Relaxed structures from a DFT study of HNMe2 adsorbed on TiN(111), with a full layer of O in the places of the next N, and H on one O in three

They can include metastable forms and reference structures, such as a clean host or a free molecule. Learned potentials proposed many of the starting structures, and made any amorphous part.

A slab (C2H11N37O24Ti48), relaxed in r2SCAN+rVV10 with the first 48 atoms held:
122
Lattice="10.3475 0 0 -5.1737 8.9612 0 0 0 31" pbc="T T F"
O 1.725 0 5
O 6.898 0 5
O -0.862 1.494 5
O 4.311 1.494 5
O 1.725 2.987 5
O 6.898 2.987 5
O -0.862 4.481 5
O 4.311 4.481 5
O -3.449 5.974 5
O 1.725 5.974 5
O -0.862 7.468 5
O 4.311 7.468 5
Ti 3.449 0 5.95
Ti 8.623 0 5.95
Ti 0.862 1.494 5.95
Ti 6.036 1.494 5.95
Ti -1.725 2.987 5.95
Ti 3.449 2.987 5.95
Ti 0.862 4.481 5.95
Ti 6.036 4.481 5.95
Ti -1.725 5.974 5.95
Ti 3.449 5.974 5.95
Ti -4.311 7.468 5.95
Ti 0.862 7.468 5.95
N 0 0 7.17
N 5.174 0 7.17
N 2.587 1.494 7.17
N 7.761 1.494 7.17
N 0 2.987 7.17
N 5.174 2.987 7.17
N -2.587 4.481 7.17
N 2.587 4.481 7.17
N 0 5.974 7.17
N 5.174 5.974 7.17
N -2.587 7.468 7.17
N 2.587 7.468 7.17
Ti 1.725 0 8.389
Ti 6.898 0 8.389
Ti -0.862 1.494 8.389
Ti 4.311 1.494 8.389
Ti 1.725 2.987 8.389
Ti 6.898 2.987 8.389
Ti -0.862 4.481 8.389
Ti 4.311 4.481 8.389
Ti -3.449 5.974 8.389
Ti 1.725 5.974 8.389
Ti -0.862 7.468 8.389
Ti 4.311 7.468 8.389
N 0.861 1.496 9.616
N 6.035 1.499 9.617
N -1.72 2.987 9.617
N 3.454 2.989 9.617
N 0.861 4.476 9.615
N 6.034 4.478 9.614
N -1.726 5.976 9.614
N 3.446 5.979 9.617
N -4.309 7.468 9.614
N 0.865 7.468 9.616
N -1.726 8.959 9.612
N 3.446 8.958 9.615
Ti 5.175 0.002 10.837
Ti 2.588 1.496 10.837
Ti 7.76 1.493 10.843
Ti 2.587 4.48 10.843
Ti 7.762 4.475 10.836
Ti 0.001 5.971 10.836
Ti 5.168 5.973 10.836
Ti 5.17 8.96 10.837
Ti 0.004 2.985 10.858
Ti 5.178 2.994 10.86
Ti -2.586 7.469 10.855
Ti 2.583 7.47 10.859
N -0.858 1.504 12.071
N 4.314 1.498 12.071
N 1.711 2.989 12.072
N 6.884 2.986 12.072
N -0.858 4.473 12.072
N 4.317 4.468 12.072
N -3.447 5.978 12.058
N 1.731 5.983 12.071
N -0.87 7.468 12.059
N 4.303 7.468 12.073
N -3.445 8.955 12.059
N 1.733 8.95 12.072
Ti 0.904 1.422 13.246
Ti 3.365 2.982 13.25
Ti 8.538 2.994 13.249
Ti 3.497 5.904 13.25
Ti 0.779 7.468 13.246
Ti 3.474 0.041 13.262
Ti 8.669 0.072 13.257
Ti 6.074 1.418 13.25
Ti 0.901 4.558 13.257
Ti 6.078 4.554 13.252
Ti -1.698 5.935 13.256
Ti 5.989 7.471 13.253
O 2.586 1.484 14.284
O 7.759 1.491 14.279
O -2.588 4.485 14.284
O 2.584 4.478 14.279
O -0.008 5.974 14.284
O 5.177 5.976 14.285
O -2.587 7.464 14.312
O -0.009 8.956 14.283
O 5.176 8.955 14.286
O -0.002 2.984 14.384
O 5.172 2.984 14.384
O 2.585 7.465 14.383
H -0.005 2.982 15.345
H 5.169 2.974 15.345
H 2.574 7.458 15.344
H -2.559 7.456 15.469
H 6.066 6.187 16.628
H -4.294 8.692 16.638
H 2.412 0.575 16.828
H -2.74 5.358 16.804
N -2.629 7.448 16.776
H -1.681 7.451 17.139
C -3.324 6.21 17.151
C -3.338 8.674 17.163
H -3.486 6.15 18.232
H -3.503 8.72 18.244

A slab (C2H11N37O24Ti48), relaxed in r2SCAN+rVV10 with the first 48 atoms held:
122
Lattice="10.3475 0 0 -5.1737 8.9612 0 0 0 31" pbc="T T F"
O 1.725 0 5
O 6.898 0 5
O -0.862 1.494 5
O 4.311 1.494 5
O 1.725 2.987 5
O 6.898 2.987 5
O -0.862 4.481 5
O 4.311 4.481 5
O -3.449 5.974 5
O 1.725 5.974 5
O -0.862 7.468 5
O 4.311 7.468 5
Ti 3.449 0 5.95
Ti 8.623 0 5.95
Ti 0.862 1.494 5.95
Ti 6.036 1.494 5.95
Ti -1.725 2.987 5.95
Ti 3.449 2.987 5.95
Ti 0.862 4.481 5.95
Ti 6.036 4.481 5.95
Ti -1.725 5.974 5.95
Ti 3.449 5.974 5.95
Ti -4.311 7.468 5.95
Ti 0.862 7.468 5.95
N 0 0 7.17
N 5.174 0 7.17
N 2.587 1.494 7.17
N 7.761 1.494 7.17
N 0 2.987 7.17
N 5.174 2.987 7.17
N -2.587 4.481 7.17
N 2.587 4.481 7.17
N 0 5.974 7.17
N 5.174 5.974 7.17
N -2.587 7.468 7.17
N 2.587 7.468 7.17
Ti 1.725 0 8.389
Ti 6.898 0 8.389
Ti -0.862 1.494 8.389
Ti 4.311 1.494 8.389
Ti 1.725 2.987 8.389
Ti 6.898 2.987 8.389
Ti -0.862 4.481 8.389
Ti 4.311 4.481 8.389
Ti -3.449 5.974 8.389
Ti 1.725 5.974 8.389
Ti -0.862 7.468 8.389
Ti 4.311 7.468 8.389
N 0.862 1.496 9.616
N 6.035 1.499 9.617
N -1.719 2.987 9.616
N 3.454 2.989 9.617
N 0.861 4.476 9.615
N 6.035 4.478 9.614
N -1.725 5.976 9.614
N 3.446 5.979 9.617
N -4.309 7.468 9.614
N 0.865 7.468 9.616
N -1.726 8.959 9.611
N 3.446 8.957 9.615
Ti 5.176 0.003 10.837
Ti 2.588 1.496 10.837
Ti 7.76 1.493 10.843
Ti -2.585 4.475 10.836
Ti 2.587 4.48 10.843
Ti 0.001 5.971 10.836
Ti 5.168 5.973 10.836
Ti 5.17 8.96 10.837
Ti 0.004 2.985 10.858
Ti 5.178 2.994 10.86
Ti -2.586 7.469 10.855
Ti 2.584 7.47 10.859
N -0.858 1.504 12.071
N 4.315 1.499 12.071
N 1.711 2.989 12.072
N 6.884 2.986 12.072
N -0.858 4.473 12.072
N 4.318 4.468 12.072
N -3.446 5.979 12.058
N 1.731 5.983 12.071
N -0.87 7.468 12.058
N 4.304 7.468 12.073
N -3.445 8.954 12.059
N 1.733 8.95 12.072
Ti 0.905 1.422 13.246
Ti 3.365 2.982 13.25
Ti 8.538 2.993 13.25
Ti 3.497 5.904 13.25
Ti 0.779 7.469 13.247
Ti 3.474 0.041 13.26
Ti 8.67 0.072 13.257
Ti 6.074 1.417 13.251
Ti 0.901 4.558 13.257
Ti 6.079 4.554 13.253
Ti -1.697 5.934 13.255
Ti 5.99 7.47 13.255
O 2.587 1.485 14.284
O 7.76 1.491 14.279
O -2.587 4.484 14.284
O 2.585 4.478 14.279
O -0.008 5.974 14.285
O 5.177 5.976 14.285
O -2.585 7.464 14.311
O -5.171 8.955 14.286
O -0.009 8.956 14.284
O -0.001 2.984 14.384
O 5.173 2.985 14.384
O 2.585 7.465 14.383
H -0.004 2.981 15.345
H 5.17 2.976 15.345
H 2.577 7.459 15.344
H -2.54 7.459 15.464
H 6.097 6.206 16.647
H -4.248 8.71 16.651
H 2.465 0.584 16.82
H -2.713 5.368 16.817
N -2.59 7.457 16.776
H -1.638 7.455 17.126
C -3.289 6.225 17.163
C -3.287 8.689 17.165
H -3.445 6.172 18.245
H -3.441 8.741 18.247

A slab (C2H11N37O24Ti48), relaxed in r2SCAN+rVV10 with the first 48 atoms held:
122
Lattice="10.3475 0 0 -5.1737 8.9612 0 0 0 31" pbc="T T F"
O 1.725 0 5
O 6.898 0 5
O -0.862 1.494 5
O 4.311 1.494 5
O 1.725 2.987 5
O 6.898 2.987 5
O -0.862 4.481 5
O 4.311 4.481 5
O -3.449 5.974 5
O 1.725 5.974 5
O -0.862 7.468 5
O 4.311 7.468 5
Ti 3.449 0 5.95
Ti 8.623 0 5.95
Ti 0.862 1.494 5.95
Ti 6.036 1.494 5.95
Ti -1.725 2.987 5.95
Ti 3.449 2.987 5.95
Ti 0.862 4.481 5.95
Ti 6.036 4.481 5.95
Ti -1.725 5.974 5.95
Ti 3.449 5.974 5.95
Ti -4.311 7.468 5.95
Ti 0.862 7.468 5.95
N 0 0 7.17
N 5.174 0 7.17
N 2.587 1.494 7.17
N 7.761 1.494 7.17
N 0 2.987 7.17
N 5.174 2.987 7.17
N -2.587 4.481 7.17
N 2.587 4.481 7.17
N 0 5.974 7.17
N 5.174 5.974 7.17
N -2.587 7.468 7.17
N 2.587 7.468 7.17
Ti 1.725 0 8.389
Ti 6.898 0 8.389
Ti -0.862 1.494 8.389
Ti 4.311 1.494 8.389
Ti 1.725 2.987 8.389
Ti 6.898 2.987 8.389
Ti -0.862 4.481 8.389
Ti 4.311 4.481 8.389
Ti -3.449 5.974 8.389
Ti 1.725 5.974 8.389
Ti -0.862 7.468 8.389
Ti 4.311 7.468 8.389
N 0.861 1.497 9.616
N 6.035 1.499 9.616
N -1.72 2.987 9.616
N 3.454 2.989 9.617
N 0.86 4.476 9.615
N 6.034 4.478 9.614
N -1.726 5.977 9.614
N 3.446 5.979 9.616
N -4.309 7.468 9.614
N 0.865 7.469 9.616
N -1.726 8.959 9.612
N 3.446 8.958 9.615
Ti 5.175 0.003 10.837
Ti 10.344 -0.001 10.837
Ti 2.588 1.496 10.837
Ti 7.76 1.494 10.842
Ti 2.587 4.48 10.842
Ti 7.762 4.476 10.836
Ti 0 5.971 10.837
Ti 5.168 5.973 10.836
Ti 0.004 2.986 10.858
Ti 5.177 2.993 10.86
Ti -2.586 7.47 10.855
Ti 2.584 7.47 10.859
N -0.858 1.504 12.07
N 4.314 1.499 12.071
N 1.711 2.989 12.072
N 6.884 2.986 12.072
N -0.858 4.473 12.072
N 4.317 4.468 12.072
N -3.446 5.979 12.058
N 1.731 5.983 12.07
N -0.871 7.467 12.06
N 4.303 7.468 12.072
N -3.445 8.954 12.06
N 1.732 8.95 12.071
Ti 0.904 1.422 13.246
Ti 6.074 1.418 13.25
Ti 3.365 2.983 13.25
Ti 3.497 5.904 13.25
Ti 0.778 7.468 13.247
Ti 3.474 0.042 13.259
Ti 8.669 0.073 13.256
Ti 8.538 2.994 13.25
Ti 0.901 4.558 13.257
Ti 6.079 4.555 13.253
Ti -1.697 5.932 13.256
Ti 5.986 7.47 13.253
O 2.585 1.485 14.284
O 7.759 1.491 14.278
O -2.589 4.485 14.283
O 2.585 4.479 14.278
O -0.007 5.974 14.283
O 5.177 5.974 14.283
O -2.589 7.462 14.316
O -5.171 8.957 14.284
O -0.007 8.957 14.283
O -0.002 2.985 14.383
O 5.172 2.985 14.384
O 2.585 7.465 14.384
H -0.008 2.983 15.344
H 5.174 2.982 15.345
H 2.576 7.456 15.345
H -2.583 7.43 15.446
H 2.822 0.58 16.666
H -4.525 8.312 16.662
H 5.848 6.56 16.828
N -2.62 7.48 16.792
H -0.864 8.617 16.839
H -2.153 6.654 17.149
C -4.036 7.483 17.176
C -1.896 8.695 17.182
H -4.163 7.591 18.258
H -1.927 8.858 18.263

A slab (C2H11N37O24Ti48), relaxed in r2SCAN+rVV10 with the first 48 atoms held:
122
Lattice="10.3475 0 0 -5.1737 8.9612 0 0 0 31" pbc="T T F"
O 1.725 0 5
O 6.898 0 5
O -0.862 1.494 5
O 4.311 1.494 5
O 1.725 2.987 5
O 6.898 2.987 5
O -0.862 4.481 5
O 4.311 4.481 5
O -3.449 5.974 5
O 1.725 5.974 5
O -0.862 7.468 5
O 4.311 7.468 5
Ti 3.449 0 5.95
Ti 8.623 0 5.95
Ti 0.862 1.494 5.95
Ti 6.036 1.494 5.95
Ti -1.725 2.987 5.95
Ti 3.449 2.987 5.95
Ti 0.862 4.481 5.95
Ti 6.036 4.481 5.95
Ti -1.725 5.974 5.95
Ti 3.449 5.974 5.95
Ti -4.311 7.468 5.95
Ti 0.862 7.468 5.95
N 0 0 7.17
N 5.174 0 7.17
N 2.587 1.494 7.17
N 7.761 1.494 7.17
N 0 2.987 7.17
N 5.174 2.987 7.17
N -2.587 4.481 7.17
N 2.587 4.481 7.17
N 0 5.974 7.17
N 5.174 5.974 7.17
N -2.587 7.468 7.17
N 2.587 7.468 7.17
Ti 1.725 0 8.389
Ti 6.898 0 8.389
Ti -0.862 1.494 8.389
Ti 4.311 1.494 8.389
Ti 1.725 2.987 8.389
Ti 6.898 2.987 8.389
Ti -0.862 4.481 8.389
Ti 4.311 4.481 8.389
Ti -3.449 5.974 8.389
Ti 1.725 5.974 8.389
Ti -0.862 7.468 8.389
Ti 4.311 7.468 8.389
N 0.862 1.494 9.616
N 6.034 1.499 9.617
N -1.719 2.987 9.617
N 3.454 2.987 9.618
N 0.862 4.475 9.616
N 6.036 4.481 9.613
N -1.724 5.976 9.613
N 3.445 5.979 9.616
N -4.31 7.468 9.614
N 0.864 7.468 9.617
N -1.725 8.96 9.611
N 3.445 8.959 9.615
Ti 5.175 0.004 10.837
Ti 2.588 1.494 10.84
Ti 7.759 1.496 10.847
Ti 2.59 4.481 10.847
Ti 7.763 4.473 10.835
Ti 0 5.966 10.835
Ti 5.162 5.971 10.832
Ti 5.168 8.957 10.838
Ti 0.007 2.982 10.855
Ti 5.182 3.003 10.858
Ti -2.584 7.469 10.854
Ti 2.583 7.47 10.859
N 1.737 -0.001 12.056
N -0.858 1.506 12.072
N 4.31 1.49 12.075
N 1.709 2.99 12.072
N 6.885 2.984 12.07
N -0.861 4.479 12.075
N 4.315 4.467 12.071
N -3.445 5.974 12.051
N 1.732 5.984 12.07
N -0.871 7.471 12.06
N 4.303 7.467 12.073
N 1.735 8.95 12.071
Ti 0.903 1.422 13.246
Ti 6.073 1.417 13.246
Ti 3.366 2.98 13.245
Ti 8.536 3.002 13.25
Ti 6.076 4.542 13.233
Ti 3.499 5.906 13.247
Ti 0.781 7.469 13.241
Ti 6.017 7.488 13.226
Ti 3.454 0.009 13.312
Ti 8.67 0.075 13.258
Ti 0.906 4.558 13.256
Ti -1.702 5.963 13.277
O 2.586 1.487 14.283
O 7.759 1.494 14.28
O -2.595 4.497 14.296
O 2.587 4.478 14.279
O -0.005 5.969 14.281
O 5.183 5.973 14.32
O -2.586 7.46 14.296
O -0.003 8.96 14.278
O 5.176 8.951 14.289
O 0 2.986 14.383
O 5.171 2.98 14.383
O 2.583 7.466 14.384
H 5.146 2.925 15.342
H 0.018 2.981 15.344
H 2.53 7.463 15.343
H -3.045 6.998 15.712
H 5.92 6.18 15.826
N -3.701 6.601 16.462
H -4.744 8.403 16.498
H -2.643 4.815 16.592
C -4.291 7.72 17.217
C -3.025 5.575 17.272
H -2.203 6.035 17.819
H -3.505 8.232 17.771
H 5.306 7.34 17.91
H 6.614 5.139 17.977

A slab (C2H11N37O24Ti48), relaxed in r2SCAN+rVV10 with the first 48 atoms held:
122
Lattice="10.3475 0 0 -5.1737 8.9612 0 0 0 31" pbc="T T F"
O 1.725 0 5
O 6.898 0 5
O -0.862 1.494 5
O 4.311 1.494 5
O 1.725 2.987 5
O 6.898 2.987 5
O -0.862 4.481 5
O 4.311 4.481 5
O -3.449 5.974 5
O 1.725 5.974 5
O -0.862 7.468 5
O 4.311 7.468 5
Ti 3.449 0 5.95
Ti 8.623 0 5.95
Ti 0.862 1.494 5.95
Ti 6.036 1.494 5.95
Ti -1.725 2.987 5.95
Ti 3.449 2.987 5.95
Ti 0.862 4.481 5.95
Ti 6.036 4.481 5.95
Ti -1.725 5.974 5.95
Ti 3.449 5.974 5.95
Ti -4.311 7.468 5.95
Ti 0.862 7.468 5.95
N 0 0 7.17
N 5.174 0 7.17
N 2.587 1.494 7.17
N 7.761 1.494 7.17
N 0 2.987 7.17
N 5.174 2.987 7.17
N -2.587 4.481 7.17
N 2.587 4.481 7.17
N 0 5.974 7.17
N 5.174 5.974 7.17
N -2.587 7.468 7.17
N 2.587 7.468 7.17
Ti 1.725 0 8.389
Ti 6.898 0 8.389
Ti -0.862 1.494 8.389
Ti 4.311 1.494 8.389
Ti 1.725 2.987 8.389
Ti 6.898 2.987 8.389
Ti -0.862 4.481 8.389
Ti 4.311 4.481 8.389
Ti -3.449 5.974 8.389
Ti 1.725 5.974 8.389
Ti -0.862 7.468 8.389
Ti 4.311 7.468 8.389
N 0.862 1.494 9.616
N 6.034 1.499 9.617
N -1.719 2.987 9.617
N 3.454 2.987 9.618
N 0.862 4.475 9.616
N 6.036 4.481 9.613
N -1.724 5.976 9.613
N 3.445 5.979 9.616
N -4.31 7.468 9.614
N 0.864 7.468 9.617
N -1.725 8.959 9.611
N 3.445 8.958 9.615
Ti 5.175 0.004 10.837
Ti 2.588 1.493 10.841
Ti 7.759 1.496 10.847
Ti 2.59 4.481 10.847
Ti 7.763 4.472 10.835
Ti 0 5.966 10.834
Ti 5.162 5.971 10.833
Ti 5.168 8.957 10.838
Ti 0.008 2.981 10.855
Ti 5.183 3.002 10.858
Ti -2.584 7.469 10.854
Ti 2.584 7.47 10.86
N -0.857 1.506 12.072
N 4.31 1.489 12.075
N 1.709 2.99 12.072
N 6.885 2.983 12.069
N -0.861 4.478 12.075
N 4.315 4.467 12.071
N -3.445 5.974 12.051
N 1.733 5.983 12.07
N -0.871 7.471 12.06
N 4.304 7.467 12.073
N 1.736 8.95 12.071
N -3.437 8.96 12.056
Ti 0.904 1.422 13.247
Ti 6.073 1.417 13.246
Ti 3.366 2.98 13.245
Ti 8.536 3.002 13.249
Ti 6.076 4.541 13.232
Ti 3.5 5.906 13.248
Ti 0.781 7.469 13.241
Ti 6.017 7.487 13.229
Ti 3.453 0.008 13.312
Ti 8.67 0.075 13.258
Ti 0.906 4.558 13.256
Ti -1.701 5.963 13.275
O 2.587 1.486 14.283
O 7.759 1.494 14.28
O -2.595 4.497 14.295
O 2.587 4.477 14.279
O -0.005 5.969 14.281
O 5.184 5.971 14.32
O -2.585 7.457 14.296
O -0.003 8.959 14.278
O 5.176 8.951 14.29
O 0 2.986 14.383
O 5.172 2.979 14.383
O 2.584 7.465 14.384
H 5.146 2.925 15.342
H 0.02 2.979 15.344
H 2.532 7.462 15.344
H -3.023 6.958 15.712
H 5.936 6.152 15.826
N -3.68 6.562 16.461
H -4.703 8.378 16.5
H -2.646 4.763 16.589
C -4.257 7.688 17.218
C -3.016 5.528 17.27
H -2.186 5.977 17.814
H -3.464 8.19 17.771
H 5.337 7.316 17.912
H 6.619 5.102 17.977

A slab (C2H11N37O24Ti48), relaxed in rev-vdW-DF2 with the first 48 atoms held:
122
Lattice="10.362 0 0 -5.181 8.9737 0 0 0 31.0434" pbc="T T F"
O 1.727 0 5.007
O 6.908 0 5.007
O -0.863 1.496 5.007
O 4.317 1.496 5.007
O 1.727 2.991 5.007
O 6.908 2.991 5.007
O -0.863 4.487 5.007
O 4.317 4.487 5.007
O -3.454 5.982 5.007
O 1.727 5.982 5.007
O -0.863 7.479 5.007
O 4.317 7.479 5.007
Ti 3.454 0 5.958
Ti 8.635 0 5.958
Ti 0.863 1.496 5.958
Ti 6.045 1.496 5.958
Ti -1.727 2.991 5.958
Ti 3.454 2.991 5.958
Ti 0.863 4.487 5.958
Ti 6.045 4.487 5.958
Ti -1.727 5.982 5.958
Ti 3.454 5.982 5.958
Ti -4.317 7.479 5.958
Ti 0.863 7.479 5.958
N 0 0 7.18
N 5.181 0 7.18
N 2.591 1.496 7.18
N 7.772 1.496 7.18
N 0 2.991 7.18
N 5.181 2.991 7.18
N -2.591 4.487 7.18
N 2.591 4.487 7.18
N 0 5.982 7.18
N 5.181 5.982 7.18
N -2.591 7.479 7.18
N 2.591 7.479 7.18
Ti 1.727 0 8.401
Ti 6.908 0 8.401
Ti -0.863 1.496 8.401
Ti 4.317 1.496 8.401
Ti 1.727 2.991 8.401
Ti 6.908 2.991 8.401
Ti -0.863 4.487 8.401
Ti 4.317 4.487 8.401
Ti -3.454 5.982 8.401
Ti 1.727 5.982 8.401
Ti -0.863 7.479 8.401
Ti 4.317 7.479 8.401
N 0.863 1.499 9.629
N 6.044 1.501 9.63
N -1.722 2.991 9.63
N 3.459 2.993 9.63
N 0.862 4.482 9.628
N 6.043 4.485 9.627
N -1.728 5.985 9.627
N 3.451 5.987 9.63
N -4.315 7.479 9.627
N 0.867 7.479 9.629
N -1.728 8.972 9.625
N 3.451 8.97 9.628
Ti 5.183 0.003 10.852
Ti 10.359 -0.001 10.852
Ti 2.592 1.498 10.852
Ti 7.771 1.496 10.857
Ti 0.004 2.99 10.873
Ti 5.185 2.998 10.874
Ti -2.588 4.482 10.851
Ti 2.591 4.487 10.857
Ti 0.001 5.979 10.852
Ti 5.176 5.982 10.851
Ti -2.59 7.48 10.869
Ti 2.588 7.481 10.874
N -0.859 1.506 12.085
N 4.321 1.502 12.085
N 1.714 2.993 12.086
N 6.894 2.99 12.087
N -0.859 4.479 12.087
N 4.324 4.475 12.087
N -3.45 5.987 12.072
N 1.734 5.992 12.085
N -0.871 7.479 12.073
N 4.309 7.478 12.087
N -3.449 8.968 12.073
N 1.735 8.963 12.086
Ti 3.479 0.04 13.277
Ti 8.682 0.072 13.274
Ti 0.906 1.425 13.263
Ti 6.082 1.421 13.268
Ti 3.371 2.986 13.267
Ti 8.552 2.998 13.267
Ti 0.902 4.564 13.274
Ti 6.087 4.561 13.27
Ti -1.701 5.944 13.273
Ti 3.502 5.913 13.268
Ti 0.781 7.479 13.264
Ti 5.999 7.481 13.269
O 2.591 1.487 14.31
O 7.771 1.493 14.305
O -2.591 4.491 14.311
O 2.589 4.484 14.305
O -0.007 5.983 14.311
O 5.185 5.984 14.312
O -2.59 7.475 14.337
O -5.177 8.968 14.312
O -0.008 8.969 14.31
O -0.001 2.989 14.409
O 5.18 2.989 14.409
O 2.589 7.476 14.408
H -0.004 2.988 15.38
H 5.177 2.978 15.381
H 2.579 7.47 15.38
H -2.577 7.473 15.504
H 6.037 6.227 16.721
H -4.309 8.741 16.721
N -2.644 7.473 16.821
H 2.43 0.602 16.852
H -2.777 5.373 16.858
C -3.346 6.24 17.22
H -1.678 7.467 17.164
C -3.33 8.717 17.218
H -3.481 6.184 18.313
H -3.461 8.778 18.311

A slab (C2H11N37O24Ti48), relaxed in vdW-DF2 with the first 48 atoms held:
122
Lattice="10.6041 0 0 -5.3021 9.1834 0 0 0 31.7688" pbc="T T F"
O 1.768 0 5.124
O 7.069 0 5.124
O -0.883 1.531 5.124
O 4.418 1.531 5.124
O 1.768 3.061 5.124
O 7.069 3.061 5.124
O -0.883 4.592 5.124
O 4.418 4.592 5.124
O -3.535 6.122 5.124
O 1.768 6.122 5.124
O -0.883 7.653 5.124
O 4.418 7.653 5.124
Ti 3.534 0 6.098
Ti 8.837 0 6.098
Ti 0.883 1.531 6.098
Ti 6.186 1.531 6.098
Ti -1.768 3.061 6.098
Ti 3.534 3.061 6.098
Ti 0.883 4.592 6.098
Ti 6.186 4.592 6.098
Ti -1.768 6.122 6.098
Ti 3.534 6.122 6.098
Ti -4.418 7.653 6.098
Ti 0.883 7.653 6.098
N 0 0 7.348
N 5.302 0 7.348
N 2.651 1.531 7.348
N 7.953 1.531 7.348
N 0 3.061 7.348
N 5.302 3.061 7.348
N -2.651 4.592 7.348
N 2.651 4.592 7.348
N 0 6.122 7.348
N 5.302 6.122 7.348
N -2.651 7.653 7.348
N 2.651 7.653 7.348
Ti 1.768 0 8.597
Ti 7.069 0 8.597
Ti -0.883 1.531 8.597
Ti 4.418 1.531 8.597
Ti 1.768 3.061 8.597
Ti 7.069 3.061 8.597
Ti -0.883 4.592 8.597
Ti 4.418 4.592 8.597
Ti -3.535 6.122 8.597
Ti 1.768 6.122 8.597
Ti -0.883 7.653 8.597
Ti 4.418 7.653 8.597
N -1.769 9.18 9.849
N 0.882 1.535 9.852
N 6.184 1.536 9.853
N -1.762 3.062 9.853
N 3.54 3.062 9.853
N 0.881 4.587 9.852
N 6.184 4.588 9.851
N -1.769 6.126 9.851
N 3.532 6.127 9.853
N -4.415 7.654 9.851
N 0.887 7.654 9.853
N 3.531 9.179 9.851
Ti 5.302 0.002 11.097
Ti 2.652 1.532 11.097
Ti 7.952 1.531 11.1
Ti 0.004 3.061 11.133
Ti 5.306 3.068 11.133
Ti -2.649 4.589 11.097
Ti 2.651 4.591 11.1
Ti -0.001 6.12 11.097
Ti 5.297 6.122 11.095
Ti -2.649 7.656 11.13
Ti 2.649 7.656 11.133
Ti 5.299 9.182 11.096
N -0.88 1.539 12.366
N 4.421 1.536 12.367
N 1.756 3.062 12.368
N 7.058 3.061 12.368
N -0.879 4.584 12.368
N 4.423 4.582 12.368
N -3.532 6.126 12.357
N 1.772 6.13 12.366
N -0.891 7.653 12.359
N 4.408 7.653 12.366
N -3.53 9.178 12.358
N 1.774 9.175 12.367
Ti 3.572 0.062 13.592
Ti 8.89 0.084 13.587
Ti 0.932 1.449 13.576
Ti 6.231 1.447 13.579
Ti 3.439 3.057 13.58
Ti 8.741 3.069 13.58
Ti 0.93 4.679 13.587
Ti 6.234 4.677 13.583
Ti 3.588 6.042 13.58
Ti -1.729 6.064 13.586
Ti 0.789 7.655 13.577
Ti 6.116 7.655 13.573
O 2.65 1.524 14.617
O 7.953 1.528 14.611
O -2.653 4.595 14.617
O 2.65 4.59 14.611
O -0.004 6.121 14.614
O 5.304 6.124 14.615
O -0.005 9.181 14.614
O 5.303 9.178 14.616
O -0.001 3.059 14.723
O 5.301 3.06 14.723
O -2.652 7.651 14.672
O 2.65 7.651 14.722
H -0.004 3.058 15.692
H 5.299 3.051 15.692
H -2.682 7.647 15.714
H 2.638 7.646 15.692
H 6.085 6.356 17.115
H -4.532 8.914 17.122
N -2.864 7.642 17.305
H 2.304 0.563 17.385
H -2.978 5.536 17.375
C -3.582 6.394 17.673
H -1.939 7.646 17.731
C -3.594 8.882 17.679
H 6.806 6.34 18.748
H -3.809 8.929 18.754
